Relaxed crystal structures

K2WBr6 (I4/m), relaxed in r2SCAN+U:
{"group": "I4/m", "cell": {"a": 7.142, "c": 11.347}, "sites": [["K", "4d", 0, 0.5, 0.25], ["W", "2a", 0, 0, 0], ["Br", "4e", 0, 0, 0.2298], ["Br", "8h", 0.1888, 0.3013, 0]]}

K2WBr6 (P21/c), relaxed in r2SCAN+U:
{"group": "P2_1/n", "cell": {"a": 7.478, "b": 7.726, "c": 10.253, "beta": 91.17}, "sites": [["W", "2a", 0, 0, 0], ["K", "4e", 0.9796, 0.5709, 0.2549], ["Br", "4e", 0.0748, 0.9958, 0.243], ["Br", "4e", 0.2794, 0.1921, 0.9602], ["Br", "4e", 0.1868, 0.7271, 0.968]]}

WBr2Cl (Fddd), relaxed in r2SCAN+U:
{"group": "Fddd", "origin": 2, "cell": {"a": 7.767, "b": 10.903, "c": 22.263}, "sites": [["W", "16g", 0.125, 0.125, 0.7064], ["Cl", "16e", 0.8437, 0.125, 0.125], ["Br", "32h", 0.1179, 0.3658, 0.7116]]}

TiWBr6 (P42/m), relaxed in r2SCAN+U:
{"group": "P4_2/m", "cell": {"a": 6.576, "c": 12.51}, "sites": [["W", "2a", 0, 0, 0], ["Ti", "2c", 0, 0.5, 0], ["Br", "4j", 0.311, 0.2467, 0], ["Br", "8k", 0.8436, 0.2536, 0.14]]}

WIBr2 (Cc), relaxed in r2SCAN+U:
{"group": "Cc", "cell": {"a": 6.898, "b": 12.067, "c": 12.52, "beta": 92.24}, "sites": [["W", "4a", 0, 0.3316, 0.124], ["W", "4a", 0.0081, 0.3277, 0.3873], ["Br", "4a", 0.7074, 0.3343, 0.2524], ["Br", "4a", 0.1641, 0.4725, 0.2593], ["Br", "4a", 0.1432, 0.1792, 0.2552], ["Br", "4a", 0.836, 0.1717, 0.0058], ["I", "4a", 0.3224, 0.0066, 0.0062], ["I", "4a", 0.8387, 0.8446, 0.0047]]}
